Relaxed structures from a DFT study of these cases:
- an In vacancy near the interface of amorphous Al2O3 on amorphous In3GaZn2O8
- an In vacancy with added 3 H near the interface of amorphous Al2O3 on amorphous In3GaZn2O8

They can include metastable forms and reference structures, such as a clean host or a free molecule. Learned potentials proposed many of the starting structures, and made any amorphous part.

A periodic cell (Al52Ga10H3In29O158Zn20, charge +3, net moment 1 μB), relaxed in r2SCAN:
272
Lattice="11 0 0 0 11 0 0 0 26.1985" pbc="T T T"
O 0.344 10.126 0.217
In 8.314 3.508 0.299
O 7.52 9.456 0.257
In 2.547 3.796 0.581
O 5.595 7.119 0.636
Zn 6.852 0.198 0.811
Zn 3.55 0.409 0.774
O 9.257 5.181 1.029
Ga 5.743 5.236 1.053
In 3.52 7.482 1.113
In 9.395 9.169 1.071
O 5.966 3.208 1.155
O 1.365 7.787 1.21
O 3.858 5.238 1.431
In 0.099 6.104 1.412
Zn 0.055 2.596 1.54
O 9.205 2.279 1.714
O 3.276 9.729 1.736
O 3.284 2.119 1.923
Zn 1.34 9.753 1.95
O 1.044 4.089 2.313
O 9.413 7.555 2.431
O 5.795 0.177 2.465
O 0.854 0.912 2.484
O 8.809 10.586 2.552
Zn 8.437 5.791 2.666
In 5.307 2.199 2.798
O 6.516 5.623 2.81
O 3.968 7.319 3.203
Ga 10.318 0.253 3.343
Ga 2.279 1.656 3.448
Zn 4.052 5.226 3.405
Zn 8.85 2.849 3.486
O 0.186 9.565 3.628
In 4.275 9.561 3.559
O 0.546 6.623 3.686
O 7.156 2.083 3.937
O 9.412 4.596 4.057
Ga 10.162 7.84 4.122
In 7.245 10.78 4.08
O 6.138 9.005 4.203
O 3.394 0.419 4.291
O 4.651 3.579 4.256
In 0.614 4.543 4.345
Zn 2.309 7.215 4.273
In 6.344 6.966 4.518
O 10.043 1.574 4.558
O 1.735 2.664 4.917
O 2.629 5.385 4.865
O 8.494 7.217 5.039
O 2.899 8.819 5.233
Zn 1.142 9.634 5.33
In 6.29 2.994 5.605
O 8.646 10.267 5.681
O 6.167 0.585 5.819
O 6.789 5.097 5.822
Zn 4.168 0.618 6.015
O 10.793 8.243 5.951
In 8.914 5.137 6.053
In 3.15 3.931 6.154
O 5.175 7.158 6.294
In 9.214 1.132 6.394
O 0.058 4.934 6.383
Zn 1.167 1.679 6.546
O 4.526 2.438 6.669
O 8.08 2.982 6.784
In 8.799 8.477 6.824
O 1.216 10.749 6.879
Zn 0.362 6.685 7.047
In 3.805 8.383 7.113
Zn 5.786 5.709 7.368
O 10.588 2.018 7.596
O 9.246 6.533 7.696
O 4.322 10.426 7.68
In 6.46 10.86 7.703
O 2.127 2.92 7.769
O 1.774 7.851 7.928
O 4.178 4.785 8.064
O 7.168 8.947 8.092
Ga 0.933 9.549 8.208
O 8.381 0.52 8.347
In 4.061 2.661 8.702
In 7.97 2.557 8.836
O 10.194 9.28 8.863
O 6 1.712 9.022
In 0.398 3.207 9.054
Zn 8.552 5.681 9.28
O 6.442 5.905 9.262
O 4.339 8.169 9.3
O 9.329 3.939 9.657
In 6.489 8.002 9.781
O 1.837 9.806 9.846
In 3.959 10.243 9.845
Zn 2.236 7.649 9.918
In 4.481 5.497 10.048
In 9.433 0.051 10.085
O 3.299 1.238 10.057
O 10.822 1.535 10.394
O 1.857 3.853 10.426
Ga 10.134 8.13 10.383
O 8.495 7.277 10.463
H 6.63 10.789 10.529
Zn 1.456 0.594 10.611
O 0.471 6.952 10.591
O 4.631 3.502 10.728
O 6.029 10.063 10.762
O 7.986 1.596 10.887
Zn 6.034 2.108 11.047
O 3.078 6.431 11.166
Ga 3.023 2.791 11.507
O 9.965 9.608 11.557
In 1.342 5.42 11.847
In 9.31 2.869 11.862
O 6.144 7.212 11.868
Zn 8.14 6.371 12.187
O 3.592 10.168 12.172
H 3.165 0.07 12.309
O 2.105 1.367 12.309
O 10.868 4.014 12.401
O 7.986 4.525 12.461
O 5.296 1.425 12.666
O 5.737 8.081 12.825
Zn 5.493 10.482 12.817
O 2.982 4.017 13.011
O 10.046 1.401 13.336
Ga 9.99 9.077 13.349
O 8.634 7.781 13.387
In 2.569 9.056 13.646
Ga 0.867 1.291 13.675
H 2.468 3.592 13.736
O 0.623 8.225 13.689
Zn 4.157 5.389 13.943
O 0.959 5.588 14.016
O 3.642 7.281 14.026
O 5.699 4.168 14.083
Ga 5.776 2.321 14.18
Al 10.979 4.149 14.152
Al 7.578 4.3 14.186
O 7.633 2.494 14.39
O 6.274 10.237 14.542
O 1.42 10.749 14.45
O 1.047 2.836 14.682
In 7.089 8.296 14.661
O 9.422 4.522 14.879
O 9.481 9.973 14.869
Al 0.71 6.995 14.983
In 9.06 1.121 15.21
O 7.322 5.785 15.303
O 3.105 9.252 15.674
O 5.194 1.559 15.791
O 10.159 7.218 15.827
O 4.079 5.697 16.002
Al 8.998 5.886 15.973
Al 3.682 7.542 15.953
O 5.624 7.616 16.013
Al 6.06 0.002 16.149
O 1.932 6.814 16.194
Al 1.852 10.413 16.205
Al 9.766 8.945 16.33
O 2.959 3.443 16.382
Al 5.804 5.78 16.44
Al 1.262 2.601 16.531
O 10.38 2.048 16.607
O 8.071 8.489 16.629
O 7.711 0.396 16.693
Al 2.405 5.116 16.691
O 2.024 1.038 16.808
Al 4.514 2.818 16.934
O 0.327 9.624 16.909
O 0.592 4.282 16.99
O 5.797 4.08 17.173
O 5.481 9.825 17.343
Al 9.805 3.502 17.46
O 8.879 5.052 17.495
Al 6.545 8.257 17.521
O 8.069 2.787 17.864
O 3.859 7.717 17.887
O 6.65 6.348 17.977
Al 7.285 4.348 18.144
O 2.604 10.189 18.174
Al 7.879 1.122 18.322
O 4.22 1.915 18.397
O 2.519 5.27 18.446
Al 4.112 9.375 18.371
Al 2.529 1.049 18.671
O 1.407 2.518 18.719
Al 0.846 9.563 18.658
Al 2.71 6.92 18.966
Al 1.111 4.328 19.111
O 6.466 0.521 19.197
O 10.202 3.439 19.24
O 1.323 7.948 19.168
O 9.331 0.791 19.305
O 6.819 8.518 19.257
O 10.149 9.046 19.254
O 0.812 0.162 19.532
Al 10.884 1.782 19.529
O 0.023 5.697 19.491
Al 7.212 6.777 19.699
Al 5.051 1.482 19.941
O 7.512 4.684 19.887
Al 10.663 7.399 19.926
Al 9.425 5.003 20.039
O 8.917 6.776 20.051
O 4.533 9.334 20.154
Al 6.375 9.953 20.339
Al 9.464 10.29 20.266
O 3.344 0.829 20.375
O 3.445 6.748 20.547
O 5.873 2.808 20.921
O 1.86 4.255 20.872
O 5.929 6.362 20.865
O 7.971 10.177 21.109
O 0.444 1.869 21.253
Al 6.095 4.614 21.308
Al 4.822 7.733 21.31
Al 0.95 0.156 21.448
O 5.543 0.334 21.421
Al 3.775 10.443 21.506
Al 2.944 5.459 21.626
O 0.144 7.402 21.642
O 2.064 9.793 21.553
O 9.77 4.646 21.743
O 10.413 10.368 21.73
O 6.175 8.743 21.973
Al 1.383 3.054 22.08
O 4.359 4.544 22.199
Al 6.42 1.683 22.256
Al 1.699 8.13 22.404
Al 0.153 5.744 22.563
O 3.63 8.269 22.586
O 8.113 2.129 22.691
Al 7.572 9.481 22.683
O 7.151 4.762 22.811
O 1.929 6.295 22.787
Al 8.703 3.853 22.909
O 2.773 2.358 22.973
O 0.707 4.049 23.302
O 3.941 10.871 23.331
O 0.975 0.397 23.443
Al 10.481 9.989 23.443
Al 4.12 3.371 23.506
O 9.015 8.853 23.498
O 5.566 2.346 23.681
O 7.024 10.96 23.652
Al 2.611 0.838 23.889
O 0.755 8.784 23.886
O 10.155 5.933 24.011
O 5.027 6.409 24.072
Al 8.335 1.203 24.239
Al 6.566 5.709 24.219
Al 4.123 7.854 24.213
Al 5.363 10.736 24.384
Al 9.318 7.36 24.484
O 9.79 0.28 24.582
O 9.282 3.498 24.557
O 7.594 7.054 24.833
O 5.361 9.036 24.837
Al 10.973 4.116 24.886
O 4.002 3.396 25.285
Al 0.461 0.714 25.367
O 2.812 8.023 25.369
O 2.285 0.732 25.576
Al 5.671 2.588 25.593
O 6.581 4.56 25.567
O 7.427 1.75 25.665
Al 1.025 8.434 25.652
O 5.15 0.745 25.843
O 0.369 2.473 25.799
Al 6.554 8.15 25.81
O 10.266 7.808 25.9
O 1.036 5.046 25.985

A periodic cell (Al52Ga10H3In29O158Zn20, charge +3, net moment 1 μB), relaxed in r2SCAN:
272
Lattice="11 0 0 0 11 0 0 0 26.1985" pbc="T T T"
O 0.363 10.127 0.212
In 8.317 3.513 0.305
O 7.528 9.456 0.26
In 2.534 3.761 0.593
O 5.589 7.109 0.638
Zn 6.889 0.206 0.832
Zn 3.572 0.382 0.781
O 9.257 5.185 1.02
Ga 5.735 5.221 1.063
In 3.513 7.46 1.115
In 9.404 9.172 1.076
O 5.965 3.192 1.171
O 1.366 7.782 1.21
O 3.849 5.213 1.432
In 0.102 6.093 1.408
Zn 0.042 2.537 1.565
O 9.183 2.269 1.714
O 3.28 9.71 1.746
O 3.288 2.08 1.94
Zn 1.34 9.753 1.954
O 1.04 4.039 2.302
O 9.409 7.543 2.414
O 5.812 0.15 2.473
O 0.845 0.861 2.522
O 8.809 10.583 2.551
Zn 8.436 5.778 2.667
In 5.309 2.167 2.812
O 6.515 5.601 2.805
O 3.965 7.283 3.204
Ga 10.305 0.2 3.411
Zn 4.032 5.181 3.403
Ga 2.294 1.594 3.461
Zn 8.827 2.802 3.494
O 0.188 9.518 3.628
In 4.261 9.516 3.574
O 0.54 6.573 3.655
O 7.143 2.023 3.988
O 9.399 4.556 4.04
Ga 10.165 7.797 4.1
In 7.229 10.734 4.106
O 6.121 8.969 4.232
O 3.453 0.396 4.315
O 4.65 3.548 4.27
In 0.594 4.493 4.328
Zn 2.301 7.166 4.271
In 6.312 6.921 4.516
O 10.042 1.566 4.584
O 2.601 5.329 4.844
O 1.718 2.61 4.908
O 8.483 7.155 5
O 2.887 8.771 5.23
Zn 1.127 9.57 5.339
In 6.273 2.941 5.647
O 8.76 10.213 5.561
O 6.778 5.053 5.81
O 10.795 8.164 5.927
O 6.239 0.515 5.957
In 8.904 5.1 6.034
Zn 4.22 0.524 6.063
In 3.123 3.861 6.12
O 5.081 7.058 6.254
In 9.12 1.088 6.378
O 0.044 4.876 6.375
Zn 1.115 1.608 6.508
O 4.497 2.376 6.668
In 8.794 8.439 6.745
O 8.09 2.98 6.795
O 1.26 10.69 6.872
Zn 0.349 6.628 7.065
In 3.765 8.311 7.125
Zn 5.751 5.644 7.336
O 10.553 1.847 7.62
O 2.083 2.858 7.738
O 9.254 6.499 7.681
O 4.27 10.329 7.763
O 7.113 8.802 7.906
In 6.393 10.781 7.897
O 4.115 4.75 8.027
O 1.745 7.817 7.952
Ga 0.93 9.527 8.214
O 8.325 0.488 8.335
In 4.007 2.638 8.696
In 7.944 2.545 8.84
O 10.165 9.285 8.827
O 5.973 1.801 9.027
In 0.367 3.101 9.01
Zn 8.55 5.624 9.238
O 6.429 5.817 9.231
O 4.284 7.948 9.32
In 6.5 7.915 9.649
O 9.342 3.901 9.663
O 1.791 9.772 9.878
In 9.443 0.064 10.031
In 4.399 5.524 9.964
Zn 2.254 7.694 9.992
In 3.918 10.2 9.958
O 3.284 1.246 10.091
O 6.106 10.048 10.173
Ga 10.066 8.147 10.33
O 10.841 1.499 10.438
O 1.794 3.854 10.372
O 8.479 7.215 10.444
O 0.439 6.996 10.507
O 4.576 3.541 10.72
Zn 1.493 0.541 10.751
H 6.613 10.636 10.751
O 7.97 1.569 10.88
Zn 5.968 2.092 11.011
O 3.008 6.327 11.289
Ga 2.984 2.822 11.492
O 9.884 9.595 11.528
In 1.086 5.383 11.636
O 6.196 7.281 11.845
In 9.285 2.801 11.886
O 3.696 9.926 12.046
Zn 8.142 6.344 12.19
O 2.049 1.486 12.345
O 10.811 3.99 12.438
O 7.986 4.504 12.512
O 5.412 1.387 12.688
O 5.959 8.247 12.723
O 3.061 4.029 13.024
Zn 5.152 10.508 13.071
Zn 3.417 5.895 13.297
Ga 9.967 9.087 13.322
O 10.045 1.396 13.377
O 8.659 7.741 13.408
In 2.514 9.301 13.605
Ga 0.866 1.392 13.708
O 0.626 8.32 13.666
H 2.597 3.635 13.792
O 1.004 5.676 13.887
O 3.628 7.549 14.006
O 5.758 4.052 14.086
Ga 5.913 2.188 14.227
Al 0.026 4.229 14.165
Al 7.689 4.306 14.254
O 7.721 2.509 14.467
O 1.363 10.852 14.524
H 5.054 4.479 14.603
O 6.258 10.304 14.607
O 1.057 2.923 14.732
In 7.141 8.382 14.674
O 9.478 4.608 14.904
Al 0.748 7.063 14.925
O 9.432 9.95 14.865
In 9.127 1.102 15.269
O 7.325 5.769 15.33
O 3.116 9.352 15.679
O 10.215 7.25 15.816
O 5.242 1.576 15.852
O 4.134 5.747 15.898
Al 3.706 7.617 15.882
Al 9.007 5.963 16.006
O 5.666 7.684 16.006
O 1.968 6.833 16.129
Al 6.089 0.023 16.239
Al 9.8 8.957 16.339
Al 1.863 10.473 16.252
O 2.999 3.483 16.397
Al 5.807 5.859 16.456
O 10.408 2.073 16.643
Al 1.288 2.654 16.577
O 7.758 0.389 16.742
Al 2.52 5.178 16.662
O 8.117 8.453 16.656
O 2.061 1.095 16.845
O 0.329 9.678 16.931
Al 4.535 2.846 16.974
O 0.603 4.313 17.04
O 5.797 4.131 17.173
O 5.505 9.84 17.397
Al 9.824 3.541 17.476
O 8.889 5.091 17.507
Al 6.573 8.281 17.547
O 8.072 2.818 17.856
O 3.863 7.744 17.859
O 6.653 6.39 17.993
Al 7.293 4.383 18.145
O 2.611 10.221 18.195
Al 7.904 1.162 18.356
O 4.236 1.952 18.433
O 2.559 5.312 18.423
Al 4.111 9.39 18.383
Al 2.541 1.083 18.708
O 1.425 2.555 18.744
Al 0.855 9.598 18.684
Al 2.73 6.954 18.964
Al 1.136 4.374 19.079
O 6.482 0.555 19.208
O 1.337 7.975 19.165
O 9.348 0.826 19.337
O 10.198 3.463 19.253
O 6.85 8.54 19.281
O 10.165 9.075 19.277
O 0.04 5.725 19.49
O 0.827 0.199 19.551
Al 10.899 1.821 19.554
Al 7.23 6.796 19.723
O 7.519 4.716 19.888
Al 10.679 7.423 19.937
Al 5.068 1.505 19.97
Al 9.445 5.024 20.048
O 8.936 6.796 20.063
O 4.544 9.35 20.161
Al 9.477 10.319 20.288
O 3.359 0.851 20.398
Al 6.389 9.974 20.353
O 3.461 6.773 20.546
O 5.895 2.825 20.941
O 1.877 4.286 20.865
O 5.943 6.382 20.884
O 7.982 10.204 21.125
O 0.456 1.896 21.274
Al 6.107 4.631 21.325
Al 4.836 7.753 21.322
O 5.557 0.35 21.43
Al 0.962 0.183 21.479
Al 3.785 10.456 21.521
Al 2.96 5.482 21.628
O 0.16 7.42 21.649
O 2.073 9.811 21.558
O 9.786 4.661 21.748
O 10.426 10.39 21.749
O 6.185 8.766 21.98
Al 1.406 3.087 22.08
O 4.371 4.56 22.203
Al 6.437 1.694 22.278
Al 1.711 8.15 22.413
Al 0.167 5.761 22.576
O 3.642 8.289 22.594
O 8.131 2.143 22.698
Al 7.582 9.501 22.696
O 7.167 4.775 22.824
O 1.945 6.315 22.792
Al 8.723 3.869 22.918
O 2.79 2.38 22.976
O 0.724 4.068 23.311
O 3.959 10.887 23.342
O 1 0.414 23.453
Al 4.134 3.392 23.519
O 9.019 8.858 23.505
Al 10.484 9.99 23.457
O 5.577 2.364 23.694
O 7.035 10.979 23.66
Al 2.636 0.864 23.902
O 0.767 8.796 23.89
O 10.15 5.94 24.01
O 5.032 6.411 24.069
Al 8.357 1.224 24.25
Al 6.57 5.712 24.235
Al 4.132 7.857 24.221
Al 5.378 10.739 24.398
Al 9.315 7.364 24.493
O 9.806 0.288 24.587
O 9.3 3.489 24.563
O 7.595 7.056 24.849
O 5.371 9.037 24.843
Al 10.99 4.106 24.897
O 4.002 3.391 25.298
Al 0.484 0.712 25.369
O 2.818 8.023 25.372
O 2.308 0.742 25.587
Al 5.674 2.584 25.608
O 6.577 4.555 25.578
O 7.438 1.755 25.671
Al 1.033 8.438 25.657
O 0.389 2.468 25.816
Al 6.556 8.151 25.828
O 5.165 0.743 25.856
O 10.272 7.819 25.897
O 1.046 5.046 25.988

A periodic cell (Al52Ga10H3In29O158Zn20, charge +2), relaxed in r2SCAN:
272
Lattice="11 0 0 0 11 0 0 0 26.1985" pbc="T T T"
O 0.336 10.135 0.207
In 8.301 3.508 0.295
O 7.51 9.457 0.253
In 2.544 3.809 0.591
O 5.582 7.125 0.618
Zn 6.845 0.201 0.818
Zn 3.531 0.43 0.771
Ga 5.736 5.242 1.045
O 9.248 5.192 1
In 3.511 7.499 1.102
In 9.388 9.18 1.073
O 5.958 3.207 1.156
O 1.357 7.796 1.185
O 3.855 5.249 1.432
In 0.096 6.108 1.404
Zn 0.052 2.576 1.544
O 9.194 2.291 1.711
O 3.278 9.75 1.737
O 3.29 2.128 1.929
Zn 1.341 9.763 1.939
O 1.041 4.084 2.295
O 9.429 7.554 2.419
O 5.818 0.182 2.479
O 0.872 0.915 2.505
O 8.824 10.595 2.554
Zn 8.447 5.788 2.655
In 5.311 2.202 2.819
O 6.52 5.644 2.79
O 3.97 7.347 3.181
Ga 10.329 0.244 3.372
Zn 4.095 5.259 3.412
Ga 2.305 1.652 3.468
Zn 8.855 2.855 3.49
O 0.214 9.568 3.615
In 4.294 9.578 3.558
O 0.577 6.63 3.656
O 7.161 2.086 3.95
O 9.429 4.61 4.03
Ga 10.188 7.844 4.109
In 7.267 10.797 4.12
O 6.154 9.024 4.225
O 3.5 0.476 4.302
O 4.688 3.609 4.266
In 0.643 4.551 4.325
Zn 2.332 7.236 4.286
O 10.063 1.602 4.55
In 6.385 6.979 4.519
O 1.771 2.679 4.923
O 2.656 5.4 4.859
O 8.519 7.237 5.029
O 2.924 8.855 5.226
Zn 1.156 9.643 5.341
In 6.333 3.007 5.635
O 8.763 10.277 5.622
O 6.835 5.117 5.805
O 6.27 0.601 5.918
O 10.827 8.251 5.911
In 8.959 5.148 6.042
Zn 4.266 0.623 6.054
In 3.19 3.951 6.147
O 5.111 7.098 6.212
O 0.101 4.957 6.334
In 9.271 1.14 6.402
Zn 1.208 1.728 6.579
O 4.559 2.475 6.687
O 8.144 3.017 6.77
In 8.842 8.508 6.817
O 1.207 10.791 6.87
Zn 0.401 6.706 7.026
In 3.854 8.387 7.113
Zn 5.821 5.747 7.353
O 10.617 2.116 7.585
O 9.368 6.573 7.653
O 4.369 10.415 7.704
O 2.178 2.98 7.791
O 1.799 7.88 7.889
In 6.501 10.892 7.851
O 7.193 8.934 8.063
O 4.283 4.838 8.204
Ga 1.001 9.593 8.221
O 8.468 0.532 8.339
In 4.118 2.74 8.74
In 8.087 2.592 8.825
O 10.279 9.295 8.887
O 6.083 1.798 8.981
In 0.463 3.22 9.105
O 6.658 5.992 9.121
Zn 8.662 5.731 9.229
O 4.315 8.065 9.285
O 9.425 3.987 9.665
O 1.934 9.832 9.836
Zn 2.384 7.653 9.851
In 6.602 8.087 9.87
In 4.066 10.223 9.898
In 9.436 0.052 10.134
O 3.388 1.271 10.074
In 4.864 5.504 10.184
O 10.894 1.51 10.373
Ga 10.291 8.148 10.405
O 1.919 3.924 10.471
O 8.67 7.287 10.46
Zn 1.55 0.616 10.611
O 0.69 7.008 10.64
O 6.027 9.983 10.725
O 8.071 1.631 10.85
O 4.731 3.503 10.786
Zn 6.087 1.914 10.98
O 3.262 6.42 11.315
Ga 3.102 2.834 11.534
O 6.187 6.715 11.6
O 10.037 9.617 11.573
In 9.329 2.887 11.874
In 1.367 5.418 11.931
Zn 8.172 6.317 12.109
H 3.664 6.932 12.056
O 3.607 10.162 12.211
H 3.25 0.085 12.347
O 2.15 1.424 12.325
O 10.891 4.011 12.43
O 8.031 4.49 12.501
O 5.324 1.395 12.636
Zn 5.633 10.452 12.638
O 5.552 7.137 12.873
O 3.018 4.104 13.018
O 10.054 1.413 13.321
O 8.554 7.78 13.319
Ga 9.922 9.057 13.349
Ga 0.874 1.338 13.651
O 0.565 8.254 13.715
In 2.5 9.149 13.683
H 2.55 3.684 13.77
Zn 4.3 5.512 13.89
O 5.708 4.131 14.107
O 0.915 5.594 14.051
O 3.314 7.273 14.05
Ga 5.78 2.29 14.153
Al 10.947 4.155 14.187
Al 7.574 4.272 14.209
O 7.634 2.459 14.397
O 6.21 10.112 14.444
In 6.879 8.094 14.479
O 1.387 10.806 14.477
O 1.016 2.848 14.711
O 9.396 4.51 14.937
O 9.466 9.991 14.852
Al 0.722 7.019 14.999
In 9.064 1.1 15.195
O 7.282 5.763 15.316
O 3.022 9.249 15.728
O 5.174 1.501 15.752
O 10.138 7.214 15.809
Al 3.563 7.514 15.943
O 4.016 5.672 15.963
Al 8.95 5.916 15.996
O 5.523 7.572 15.976
Al 6.042 10.921 16.051
Al 1.775 10.415 16.227
O 1.853 6.783 16.295
Al 9.689 8.928 16.283
O 2.928 3.405 16.4
Al 5.732 5.742 16.433
Al 1.226 2.583 16.544
O 8.002 8.409 16.53
O 10.351 2.028 16.618
O 7.674 0.351 16.651
Al 2.379 5.082 16.696
O 1.98 1.024 16.841
Al 4.486 2.756 16.908
O 0.251 9.621 16.916
O 0.563 4.254 17.028
O 5.743 4.045 17.168
O 5.442 9.798 17.291
Al 9.763 3.494 17.445
O 8.84 5.05 17.512
Al 6.501 8.234 17.453
O 8.024 2.766 17.827
O 3.819 7.696 17.881
O 6.59 6.322 17.955
Al 7.24 4.326 18.127
O 2.554 10.172 18.205
Al 7.834 1.094 18.275
Al 4.073 9.36 18.332
O 4.187 1.874 18.387
O 2.504 5.237 18.457
Al 2.491 1.033 18.684
O 1.371 2.499 18.748
Al 0.792 9.544 18.66
Al 2.66 6.902 18.946
Al 1.075 4.313 19.097
O 6.432 0.5 19.177
O 10.146 3.42 19.233
O 1.275 7.929 19.169
O 6.785 8.507 19.202
O 9.281 0.78 19.284
O 10.105 9.028 19.269
O 0.752 0.144 19.543
Al 10.836 1.772 19.526
O 10.986 5.678 19.492
Al 7.168 6.772 19.661
Al 5.02 1.46 19.932
O 7.465 4.657 19.872
Al 10.619 7.381 19.922
Al 9.382 4.984 20.02
O 8.87 6.755 20.033
O 4.505 9.325 20.127
Al 6.346 9.935 20.302
Al 9.433 10.291 20.258
O 3.304 0.822 20.387
O 3.4 6.745 20.535
O 5.891 6.351 20.835
O 5.835 2.79 20.914
O 1.822 4.248 20.872
O 7.935 10.162 21.089
O 0.401 1.862 21.256
Al 6.065 4.603 21.286
Al 4.787 7.725 21.278
Al 0.914 0.149 21.443
O 5.514 0.315 21.407
O 2.026 9.784 21.549
Al 3.744 10.422 21.497
Al 2.912 5.451 21.613
O 0.102 7.39 21.638
O 9.731 4.642 21.733
O 10.371 10.373 21.734
O 6.148 8.721 21.946
Al 1.35 3.046 22.075
Al 6.389 1.667 22.245
O 4.33 4.539 22.189
Al 1.665 8.121 22.39
Al 0.121 5.734 22.552
O 3.607 8.272 22.566
O 8.083 2.123 22.68
Al 7.537 9.471 22.662
O 7.116 4.756 22.797
O 1.9 6.292 22.776
Al 8.669 3.847 22.898
O 2.744 2.359 22.972
O 0.673 4.043 23.296
O 3.916 10.865 23.327
O 0.951 0.393 23.444
Al 10.446 9.982 23.44
Al 4.097 3.367 23.5
O 8.979 8.848 23.489
O 6.997 10.958 23.634
O 5.538 2.334 23.675
Al 2.589 0.837 23.882
O 0.726 8.779 23.873
O 10.135 5.931 24.008
O 5.001 6.409 24.06
Al 8.309 1.199 24.228
Al 6.539 5.707 24.208
Al 4.11 7.862 24.193
Al 5.341 10.742 24.378
O 9.253 3.499 24.544
Al 9.297 7.359 24.478
O 9.762 0.275 24.577
O 7.573 7.048 24.823
O 5.355 9.037 24.817
Al 10.947 4.115 24.883
O 3.986 3.398 25.282
Al 0.439 0.717 25.354
O 2.803 8.044 25.352
O 2.267 0.751 25.571
Al 5.654 2.589 25.593
O 6.56 4.556 25.556
Al 1.01 8.443 25.639
O 7.409 1.748 25.657
O 5.135 0.744 25.843
O 0.328 2.47 25.794
Al 6.545 8.156 25.799
O 10.246 7.823 25.887
O 1.026 5.043 25.974
